Relaxed crystal structures

YCu3Al2O6 (C2/m), relaxed in r2SCAN:
{"group": "C2/m", "cell": {"a": 5.3, "b": 9.19, "c": 5.933, "beta": 107.3}, "sites": [["Y", "2a", 0, 0, 0], ["Al", "4g", 0, 0.3334, 0], ["Cu", "2d", 0, 0.5, 0.5], ["Cu", "4h", 0, 0.1869, 0.5], ["O", "4i", 0.4374, 0, 0.177], ["O", "8j", 0.8703, 0.1892, 0.1761]]}

Cu2MgHfO4 (Pnnm), relaxed in r2SCAN:
{"group": "Pnnm", "cell": {"a": 5.465, "b": 11.409, "c": 3.202}, "sites": [["Mg", "2a", 0, 0, 0], ["Hf", "2c", 0, 0.5, 0], ["Cu", "4g", 0.3365, 0.2533, 0], ["O", "4g", 0.3407, 0.092, 0], ["O", "4g", 0.3301, 0.4126, 0]]}

TmCuO2 (P63/mmc), relaxed in r2SCAN:
{"group": "P6_3/mmc", "cell": {"a": 3.444, "c": 11.329}, "sites": [["Tm", "2a", 0, 0, 0], ["Cu", "2c", "1/3", "2/3", 0.25], ["O", "4f", "1/3", "2/3", 0.09]]}

CuAlO2 (I-4m2), relaxed in r2SCAN:
{"group": "I-4m2", "cell": {"a": 3.005, "c": 11.055}, "sites": [["Al", "2a", 0, 0, 0], ["Cu", "2c", 0, 0.5, 0.25], ["O", "4f", 0, 0.5, 0.0841]]}

CaCu2HfO4 (Pnnm), relaxed in r2SCAN:
{"group": "Pnnm", "cell": {"a": 5.987, "b": 11.353, "c": 3.332}, "sites": [["Ca", "2a", 0, 0, 0], ["Hf", "2c", 0, 0.5, 0], ["Cu", "4g", 0.3308, 0.2518, 0], ["O", "4g", 0.3618, 0.092, 0], ["O", "4g", 0.2969, 0.4097, 0]]}

TmCuO2 (P2/c), relaxed in r2SCAN:
{"group": "P2/n", "cell": {"a": 3.453, "b": 7.679, "c": 4.155, "beta": 87.88}, "sites": [["Tm", "2e", 0.25, 0.1375, 0.25], ["Cu", "2c", 0, 0.5, 0], ["O", "2f", 0.25, 0.0491, 0.75], ["O", "2f", 0.75, 0.3304, 0.25]]}
